Relaxed surfaces of Ni2Pd4Sc (Pmma)

Miller indices refer to the conventional cell with roughly a = 3.9 Å, b = 3.9 Å, c = 25.4 Å. A slab's termination, or an adsorbate's site, needn't be the most stable one. Unless it was free, the lattice is the bulk crystal's, which may come from another functional.

A (001) slab (8 Ni, 16 Pd and 4 Sc atoms, net moment 6.3 μB), relaxed in r2SCAN:
28
Lattice="3.9574 0 0 0 3.9537 0 0 0 38.2315" pbc="T T F"
Pd 1.979 0.988 7.506
Pd 0 2.965 7.507
Sc 0 0.988 9.402
Pd 1.979 2.965 9.453
Pd 1.979 0.988 11.442
Pd 0 2.965 11.442
Sc 0 0.988 13.403
Pd 1.979 2.965 13.429
Pd 1.979 0.988 15.423
Pd 0 2.965 15.424
Ni 0 0.988 17.1
Ni 1.979 2.965 17.097
Ni 1.979 0.988 18.43
Ni 0 2.965 18.433
Ni 0 0.988 19.798
Ni 1.979 2.965 19.802
Ni 1.979 0.988 21.134
Ni 0 2.965 21.131
Pd 0 0.988 22.807
Pd 1.979 2.965 22.809
Pd 1.979 0.988 24.802
Sc 0 2.965 24.829
Pd 0 0.988 26.79
Pd 1.979 2.965 26.79
Pd 1.979 0.988 28.779
Sc 0 2.965 28.829
Pd 0 0.988 30.725
Pd 1.979 2.965 30.726
